Relaxed structures: P63mc ZnO(10-10) on R-3c Ga2O3(01-12)

3 cells of ZnO(10-10) on 2 of Ga2O3(01-12), with [0001] along [01-1-1]; the film is strained by +2.8% and +2.3% in the plane and −2.9% along its normal. The learned potential PET-MAD placed the film on the substrate, for up to three pairs of terminations. DFT then relaxed up to 6 Å on each side of the interface, with the rest of the substrate held and the rest of the film rigid, and the same atoms of each slab alone.

The interface (40 Ga, 108 O and 48 Zn atoms), relaxed in r2SCAN+rVV10:
196
Lattice="0 5.3197 0 -9.971 0 0 0 0 51.2" pbc="T T F"
O -8.208 0.865 6.504
O -3.223 0.865 6.504
O -9.237 3.525 6.505
O -4.252 3.525 6.505
Ga -7.651 2.64 6.929
Ga -2.666 2.64 6.929
Ga -9.793 5.299 6.929
Ga -4.808 5.299 6.929
O -5.942 1.434 7.493
O -0.957 1.434 7.493
O -6.517 4.095 7.493
O -1.532 4.095 7.493
Ga -7.432 0.275 8.305
Ga -2.447 0.275 8.305
Ga -5.028 2.933 8.305
Ga -0.043 2.933 8.305
O -8.258 2.186 8.736
O -3.272 2.186 8.736
O -9.186 4.846 8.735
O -4.201 4.846 8.735
O -6.71 0.429 10.09
O -1.725 0.429 10.09
O -5.751 3.087 10.089
O -0.766 3.087 10.089
Ga -7.48 2.326 10.461
Ga -2.495 2.326 10.461
Ga -9.968 4.985 10.459
Ga -4.983 4.985 10.459
O -8.991 1.133 11.218
O -4.005 1.133 11.218
O -8.458 3.793 11.218
O -3.473 3.793 11.218
Ga -4.986 2.605 11.982
Ga 0 2.605 11.982
Ga -7.478 5.265 11.982
Ga -2.493 5.265 11.982
O -6.722 1.842 12.32
O -1.736 1.842 12.32
O -5.742 4.502 12.32
O -0.756 4.502 12.32
O -8.235 0.101 13.747
O -3.249 0.101 13.747
O -9.215 2.76 13.747
O -4.229 2.76 13.747
Ga -7.478 1.997 14.085
Ga -2.493 1.997 14.085
Ga -4.986 4.657 14.085
Ga 0 4.657 14.085
O -5.966 0.809 14.849
O -0.98 0.809 14.849
O -6.498 3.469 14.849
O -1.513 3.469 14.849
Ga -4.986 2.281 15.613
Ga 0 2.281 15.613
Ga -7.478 4.941 15.613
Ga -2.493 4.941 15.613
O -8.235 1.518 15.951
O -3.249 1.518 15.951
O -9.215 4.178 15.951
O -4.229 4.178 15.951
O -5.742 2.437 17.378
O -0.756 2.437 17.378
O -6.722 5.097 17.378
O -1.736 5.097 17.378
Ga -7.478 1.674 17.715
Ga -2.493 1.674 17.715
Ga -4.986 4.333 17.715
Ga 0 4.333 17.715
O -8.994 0.483 18.452
O -4.001 0.477 18.46
O -8.46 3.146 18.459
O -3.469 3.146 18.457
Ga -4.989 1.948 19.201
Ga -0.008 1.953 19.212
Ga -7.488 4.608 19.234
Ga -2.488 4.597 19.248
O -6.711 1.191 19.575
O -1.728 1.18 19.595
O -5.75 3.857 19.597
O -0.749 3.853 19.626
O -9.197 2.049 20.922
O -4.21 2.081 20.911
O -3.255 4.737 20.991
O -8.218 4.78 20.982
Ga -7.485 1.286 21.338
Ga -2.486 1.301 21.358
Ga -5.017 4.05 21.352
Ga -9.94 4.067 21.398
O -6.011 0.166 22.189
O -1.011 0.153 22.226
O -6.552 2.758 22.158
O -1.544 2.78 22.198
Ga -4.936 1.687 22.646
Ga -9.895 1.696 22.676
Ga -2.597 4.233 22.947
O -3.339 0.822 23.121
O -9.2 3.418 23.097
O -4.322 3.43 23.124
Ga -7.508 4.244 23.064
O -8.359 0.751 23.312
O -6.48 4.261 24.745
O -2.618 4.271 24.877
Zn -2.778 0.963 24.992
Zn -9.307 0.847 25.161
Zn -6.247 0.777 25.227
Zn -4.519 3.603 25.314
O -4.56 1.596 25.633
O -1.109 1.598 25.702
O -9.436 4.396 25.691
Zn -1.119 3.568 25.877
O -7.728 1.632 26.012
Zn -7.809 3.55 26.038
O -4.517 4.215 27.353
Zn -4.473 0.878 27.568
Zn -1.163 0.877 27.621
Zn -7.809 0.883 27.84
O -1.27 4.242 27.771
O -7.723 4.253 27.881
O -2.857 1.565 28.433
O -9.514 1.603 28.487
O -6.064 1.57 28.491
Zn -9.509 3.608 28.476
Zn -6.023 3.551 28.494
Zn -2.942 3.563 28.46
Zn -9.478 0.9 30.338
Zn -6.154 0.9 30.338
Zn -2.831 0.9 30.338
O -9.478 4.228 30.353
O -6.154 4.228 30.353
O -2.831 4.228 30.353
O -7.816 1.569 31.19
O -4.492 1.569 31.19
O -1.169 1.569 31.19
Zn -7.816 3.56 31.205
Zn -4.492 3.56 31.205
Zn -1.169 3.56 31.205
Zn -7.816 0.9 33.055
Zn -4.493 0.9 33.055
Zn -1.169 0.9 33.055
O -7.816 4.228 33.071
O -4.492 4.228 33.071
O -1.169 4.228 33.071
O -9.478 1.569 33.907
O -6.154 1.569 33.907
O -2.831 1.569 33.907
Zn -9.478 3.56 33.923
Zn -6.154 3.56 33.923
Zn -2.83 3.56 33.923
Zn -9.478 0.9 35.773
Zn -6.154 0.9 35.773
Zn -2.831 0.9 35.773
O -9.478 4.228 35.788
O -6.154 4.228 35.788
O -2.831 4.228 35.788
O -7.816 1.569 36.625
O -4.492 1.569 36.625
O -1.169 1.569 36.625
Zn -7.816 3.56 36.64
Zn -4.492 3.56 36.64
Zn -1.169 3.56 36.64
Zn -7.816 0.9 38.491
Zn -4.493 0.9 38.491
Zn -1.169 0.9 38.491
O -7.816 4.228 38.506
O -4.492 4.228 38.506
O -1.169 4.228 38.506
O -9.478 1.569 39.343
O -6.154 1.569 39.343
O -2.831 1.569 39.343
Zn -9.478 3.56 39.358
Zn -6.154 3.56 39.358
Zn -2.83 3.56 39.358
Zn -9.479 0.92 41.227
Zn -6.155 0.92 41.227
Zn -2.832 0.92 41.227
O -9.479 4.241 41.219
O -6.155 4.241 41.219
O -2.832 4.241 41.219
O -7.817 1.574 42.05
O -4.493 1.574 42.05
O -1.17 1.574 42.05
Zn -7.817 3.548 42.007
Zn -4.493 3.548 42.007
Zn -1.169 3.548 42.007
O -7.822 4.233 43.928
O -4.498 4.233 43.928
O -1.174 4.233 43.928
Zn -7.82 0.908 44.013
Zn -4.496 0.908 44.013
Zn -1.172 0.908 44.013
Zn -9.484 3.396 44.431
Zn -6.16 3.396 44.431
Zn -2.837 3.396 44.431
O -9.481 1.562 44.699
O -6.158 1.562 44.699
O -2.834 1.562 44.699

The strained slab of P63mc ZnO(10-10) alone (48 O and 48 Zn atoms), relaxed in r2SCAN+rVV10:
96
Lattice="0 5.3197 0 -9.971 0 0 0 0 33.6" pbc="T T F"
O -9.484 4.208 6.949
O -6.16 4.209 6.948
O -2.836 4.21 6.948
Zn -9.486 0.723 7.218
Zn -6.162 0.723 7.217
Zn -2.838 0.724 7.216
Zn -7.821 3.553 7.635
Zn -4.497 3.553 7.635
Zn -1.174 3.553 7.635
O -7.823 1.558 7.721
O -4.499 1.559 7.721
O -1.176 1.558 7.721
Zn -7.822 0.873 9.642
Zn -4.498 0.874 9.642
Zn -1.174 0.874 9.642
O -7.821 4.219 9.597
O -4.496 4.219 9.597
O -1.173 4.219 9.597
O -9.483 1.567 10.43
O -6.16 1.567 10.43
O -2.836 1.567 10.43
Zn -9.482 3.566 10.422
Zn -6.158 3.567 10.422
Zn -2.834 3.566 10.422
Zn -9.481 0.887 12.29
Zn -6.157 0.887 12.29
Zn -2.834 0.887 12.29
O -9.481 4.216 12.306
O -6.157 4.216 12.306
O -2.833 4.216 12.306
O -7.819 1.557 13.142
O -4.495 1.557 13.142
O -1.172 1.557 13.142
Zn -7.819 3.548 13.158
Zn -4.495 3.548 13.158
Zn -1.172 3.548 13.158
Zn -7.819 0.887 15.008
Zn -4.495 0.887 15.008
Zn -1.172 0.887 15.008
O -7.819 4.216 15.023
O -4.495 4.216 15.023
O -1.172 4.216 15.023
O -9.481 1.557 15.86
O -6.157 1.557 15.86
O -2.833 1.557 15.86
Zn -9.481 3.548 15.875
Zn -6.157 3.548 15.875
Zn -2.833 3.548 15.875
Zn -9.481 0.887 17.726
Zn -6.157 0.887 17.726
Zn -2.834 0.887 17.726
O -9.481 4.216 17.741
O -6.157 4.216 17.741
O -2.833 4.216 17.741
O -7.819 1.557 18.578
O -4.495 1.557 18.578
O -1.172 1.557 18.578
Zn -7.819 3.548 18.593
Zn -4.495 3.548 18.593
Zn -1.172 3.548 18.593
Zn -7.819 0.887 20.443
Zn -4.495 0.887 20.443
Zn -1.172 0.887 20.443
O -7.819 4.216 20.459
O -4.495 4.216 20.459
O -1.172 4.216 20.459
O -9.481 1.557 21.295
O -6.157 1.557 21.295
O -2.833 1.557 21.295
Zn -9.481 3.548 21.311
Zn -6.157 3.548 21.311
Zn -2.833 3.548 21.311
Zn -9.482 0.908 23.179
Zn -6.158 0.908 23.179
Zn -2.834 0.908 23.179
O -9.482 4.229 23.171
O -6.158 4.229 23.171
O -2.835 4.229 23.171
O -7.82 1.562 24.002
O -4.496 1.562 24.002
O -1.173 1.562 24.002
Zn -7.82 3.535 23.96
Zn -4.496 3.535 23.96
Zn -1.172 3.535 23.96
O -7.824 4.22 25.881
O -4.501 4.22 25.881
O -1.177 4.22 25.881
Zn -7.823 0.895 25.966
Zn -4.499 0.895 25.966
Zn -1.175 0.895 25.966
Zn -9.487 3.383 26.384
Zn -6.163 3.383 26.384
Zn -2.84 3.383 26.384
O -9.484 1.55 26.652
O -6.161 1.55 26.652
O -2.837 1.55 26.652
